Relaxed structures: P42/mnm MoO2(100) on Fm-3m CaS(100)

6 cells of MoO2(100) on 5 of CaS(100), with [01-1] along [001]; the film is strained by +2.9% and −1.5% in the plane and −0.7% along its normal. The learned potential PET-MAD placed the film on the substrate, for up to three pairs of terminations. DFT then relaxed up to 6 Å on each side of the interface, with the rest of the substrate held and the rest of the film rigid, and the same atoms of each slab alone.

The interface (35 Ca, 30 Mo, 60 O and 35 S atoms), relaxed in r2SCAN+rVV10:
160
Lattice="4.0193 4.0193 0 -12.0579 8.0386 0 0 0 44.8" pbc="T T F"
S -2.006 2.008 6.549
S -6.026 6.027 6.549
S -2.006 6.027 6.549
S -10.045 10.046 6.549
S -6.026 10.046 6.549
Ca -4.016 4.017 6.631
Ca 0.003 4.017 6.631
Ca -12.054 8.036 6.631
Ca -8.035 8.036 6.631
Ca -4.016 8.036 6.631
S 0 -0.001 9.424
Ca -2.007 2.009 9.389
S -4.019 4.019 9.424
S 0 4.019 9.424
Ca -6.027 6.028 9.389
Ca -2.007 6.028 9.389
S -8.038 8.038 9.424
S -4.019 8.038 9.424
Ca -10.046 10.047 9.389
Ca -6.027 10.048 9.389
Ca 0 0 12.247
S -2.01 2.01 12.247
S 2.01 2.01 12.247
Ca -4.019 4.019 12.247
Ca 0 4.019 12.247
S -6.029 6.029 12.247
S -2.01 6.029 12.247
Ca -8.039 8.039 12.247
Ca -4.019 8.039 12.247
S -6.029 10.048 12.247
S 0 0 15.089
Ca -2.01 2.01 15.089
Ca 2.01 2.01 15.089
S -4.019 4.019 15.089
S 0 4.019 15.089
Ca -6.029 6.029 15.089
Ca -2.01 6.029 15.089
S -8.039 8.039 15.089
S -4.019 8.039 15.089
Ca -6.029 10.048 15.089
Ca 0 0 17.931
S -2.01 2.01 17.931
S 2.01 2.01 17.931
Ca -4.019 4.019 17.931
Ca 0 4.019 17.931
S -6.029 6.029 17.931
S -2.01 6.029 17.931
Ca -8.039 8.039 17.931
Ca -4.019 8.039 17.931
S -6.029 10.048 17.931
Ca 2.029 2.041 20.74
Ca -2.007 2.051 20.662
S -8.067 8.016 20.709
Ca -6.037 10.009 20.737
S -0.024 0.078 20.751
Ca -6.041 6.004 20.797
S -4.026 8.008 20.776
S -3.971 3.997 20.858
S 0.026 4.039 20.863
Ca -1.99 6.033 20.854
S 2.077 2.101 23.467
Ca -11.913 8.02 23.508
Ca -8.112 7.989 23.52
S -6.149 10.004 23.473
S -6.136 6.018 23.592
S -1.894 5.995 23.627
Ca -4.111 8.012 23.68
Ca -4.122 4.171 23.828
Ca 0.123 4.1 23.903
S -1.589 1.976 24.744
O -8.956 7.713 25.793
O -3.951 6.257 25.901
O -4.506 8.927 25.862
O -3.882 3.598 26.129
O 0.409 4.568 26.151
O 1.438 2.03 26.304
Mo -2.624 2.138 26.949
Mo -9.41 8.959 27.098
Mo 1.766 3.799 27.213
Mo -8.737 6.304 27.221
Mo -3.505 5.039 27.268
Mo -3.962 7.698 27.254
O -1.975 3.992 27.901
O -8.678 10.659 27.901
O -2.481 6.64 27.971
O -1.231 1.255 28.054
O -7.272 5.362 28.084
O -7.929 7.891 28.061
O 0.133 5.995 28.493
O -5.274 7.317 28.495
O -10.582 8.607 28.523
O -6.099 9.943 28.474
O -4.716 4.655 28.612
O 0.661 3.31 28.657
Mo -0.731 4.496 29.532
Mo -7.434 11.161 29.541
Mo 0.02 1.508 29.562
Mo -6.076 5.844 29.625
Mo -1.287 6.87 29.572
Mo -6.7 8.226 29.575
O -1.356 2.737 30.509
O -2.691 8.095 30.526
O -8.066 9.437 30.52
O 3.227 4.037 30.598
O -2.134 5.405 30.595
O -7.478 6.75 30.647
O 1.265 2.021 30.975
O -4.083 3.374 30.967
O 0.573 4.766 30.972
O -4.76 6.105 30.988
O -10.139 7.423 30.963
O -5.411 8.738 30.95
Mo -2.721 2.328 31.998
Mo 1.968 3.667 31.998
Mo -3.391 5.007 31.998
Mo -8.75 6.347 31.998
Mo -4.061 7.687 31.998
Mo -9.42 9.026 31.998
O -1.376 1.255 33.074
O -2.046 3.934 33.074
O -7.405 5.274 33.074
O -2.716 6.614 33.074
O -8.075 7.954 33.074
O -8.745 10.633 33.074
O 0.646 3.256 33.412
O -4.713 4.596 33.412
O -0.024 5.935 33.412
O -5.383 7.275 33.412
O -10.742 8.615 33.412
O -6.053 9.955 33.412
Mo -0.058 1.644 34.4
Mo -0.728 4.324 34.4
Mo -6.087 5.664 34.4
Mo -1.397 7.003 34.4
Mo -6.756 8.343 34.4
Mo -7.426 11.023 34.4
O -1.405 2.719 35.545
O 3.284 4.059 35.545
O -2.075 5.399 35.545
O -7.434 6.739 35.545
O -2.745 8.078 35.545
O -8.104 9.418 35.545
O 1.192 2.038 35.966
O -4.167 3.378 35.966
O 0.522 4.718 35.966
O -4.837 6.057 35.966
O -10.196 7.397 35.966
O -5.507 8.737 35.966
Mo -2.707 2.331 36.804
Mo 1.982 3.671 36.804
Mo -3.377 5.01 36.804
Mo -8.736 6.35 36.804
Mo -4.047 7.69 36.804
Mo -9.406 9.03 36.804
O -2.844 3.719 38.111
O 1.846 5.059 38.111
O -3.514 6.398 38.111
O -8.873 7.738 38.111
O -4.183 9.078 38.111
O -9.542 10.418 38.111

The strained slab of P42/mnm MoO2(100) alone (30 Mo and 60 O atoms), relaxed in r2SCAN+rVV10:
90
Lattice="4.0193 4.0193 0 -12.0579 8.0386 0 0 0 25.6" pbc="T T F"
O 2.03 2.328 6.752
O -3.328 3.668 6.752
O 1.329 4.946 6.763
O -4.031 6.286 6.763
O -9.388 7.626 6.762
O -4.668 9.026 6.752
Mo -2.634 2.386 8.029
Mo -3.974 7.745 8.029
Mo -9.333 9.084 8.029
Mo 1.951 3.694 8.094
Mo -3.408 5.033 8.094
Mo -8.767 6.373 8.094
O -1.136 1.297 8.761
O -1.822 4.075 8.768
O -7.181 5.415 8.768
O -2.476 6.656 8.761
O -7.835 7.996 8.761
O -8.521 10.774 8.768
O 0.154 6.039 9.333
O -5.205 7.379 9.333
O -10.564 8.718 9.333
O 0.659 3.306 9.395
O -4.7 4.646 9.395
O -6.04 10.005 9.395
Mo 0.038 1.563 10.427
Mo -0.69 4.54 10.424
Mo -6.049 5.879 10.423
Mo -1.301 6.922 10.427
Mo -6.66 8.262 10.427
Mo -7.389 11.238 10.423
O -1.339 2.778 11.347
O -2.679 8.137 11.346
O -8.038 9.477 11.347
O 3.247 4.093 11.448
O -2.112 5.433 11.448
O -7.471 6.773 11.448
O 1.288 2.064 11.805
O -4.071 3.403 11.805
O 0.615 4.793 11.811
O -4.745 6.133 11.811
O -10.104 7.472 11.811
O -5.411 8.763 11.805
Mo -2.7 2.364 12.847
Mo 1.989 3.703 12.847
Mo -3.37 5.043 12.847
Mo -8.729 6.383 12.847
Mo -4.04 7.723 12.847
Mo -9.399 9.062 12.847
O -1.355 1.291 13.923
O -2.025 3.97 13.923
O -7.384 5.31 13.923
O -2.695 6.65 13.923
O -8.054 7.989 13.923
O -8.723 10.669 13.923
O 0.667 3.292 14.262
O -4.692 4.632 14.262
O -0.002 5.971 14.262
O -5.361 7.311 14.262
O -10.72 8.651 14.262
O -6.031 9.991 14.262
Mo -0.036 1.68 15.25
Mo -0.706 4.36 15.25
Mo -6.065 5.699 15.25
Mo -1.376 7.039 15.25
Mo -6.735 8.379 15.25
Mo -7.405 11.059 15.25
O -1.384 2.755 16.395
O 3.305 4.095 16.395
O -2.054 5.435 16.395
O -7.413 6.774 16.395
O -2.724 8.114 16.395
O -8.083 9.454 16.395
O 1.213 2.074 16.815
O -4.146 3.414 16.815
O 0.544 4.753 16.815
O -4.816 6.093 16.815
O -10.175 7.433 16.815
O -5.485 8.773 16.815
Mo -2.686 2.367 17.653
Mo 2.003 3.706 17.653
Mo -3.356 5.046 17.653
Mo -8.715 6.386 17.653
Mo -4.026 7.726 17.653
Mo -9.385 9.065 17.653
O -2.822 3.755 18.96
O 1.867 5.094 18.96
O -3.492 6.434 18.96
O -8.851 7.774 18.96
O -4.162 9.114 18.96
O -9.521 10.453 18.96
